Relaxed crystal structures

TiAl3 (I4/mmm), relaxed in r2SCAN:
{"group": "I4/mmm", "cell": {"a": 3.826, "c": 8.58}, "sites": [["Ti", "2a", 0, 0, 0], ["Al", "2b", 0, 0, 0.5], ["Al", "4d", 0, 0.5, 0.25]]}

TiGa3 (I4/mmm), relaxed in r2SCAN:
{"group": "I4/mmm", "cell": {"a": 3.765, "c": 8.744}, "sites": [["Ti", "2a", 0, 0, 0], ["Ga", "2b", 0, 0, 0.5], ["Ga", "4d", 0, 0.5, 0.25]]}

TiPd3 (Pm-3m), relaxed in r2SCAN:
{"group": "Pm-3m", "cell": {"a": 3.903}, "sites": [["Ti", "1a", 0, 0, 0], ["Pd", "3c", 0, 0.5, 0.5]]}

TiAl3 (Pm-3m), relaxed in r2SCAN:
{"group": "Pm-3m", "cell": {"a": 3.96}, "sites": [["Ti", "1a", 0, 0, 0], ["Al", "3c", 0, 0.5, 0.5]]}

TiPd3 (I4/mmm), relaxed in r2SCAN:
{"group": "I4/mmm", "cell": {"a": 3.915, "c": 7.805}, "sites": [["Ti", "2a", 0, 0, 0], ["Pd", "2b", 0, 0, 0.5], ["Pd", "4d", 0, 0.5, 0.25]]}

TiPt3 (I4/mmm), relaxed in r2SCAN:
{"group": "I4/mmm", "cell": {"a": 3.909, "c": 7.964}, "sites": [["Ti", "2a", 0, 0, 0], ["Pt", "2b", 0, 0, 0.5], ["Pt", "4d", 0, 0.5, 0.25]]}

TiZn3 (Pm-3m), relaxed in r2SCAN:
{"group": "Pm-3m", "cell": {"a": 3.88}, "sites": [["Ti", "1a", 0, 0, 0], ["Zn", "3c", 0, 0.5, 0.5]]}

TiH3 (Fm-3m), relaxed in r2SCAN:
{"group": "Fm-3m", "cell": {"a": 4.478}, "sites": [["Ti", "4a", 0, 0, 0], ["H", "4b", 0.5, 0.5, 0.5], ["H", "8c", 0.25, 0.25, 0.25]]}
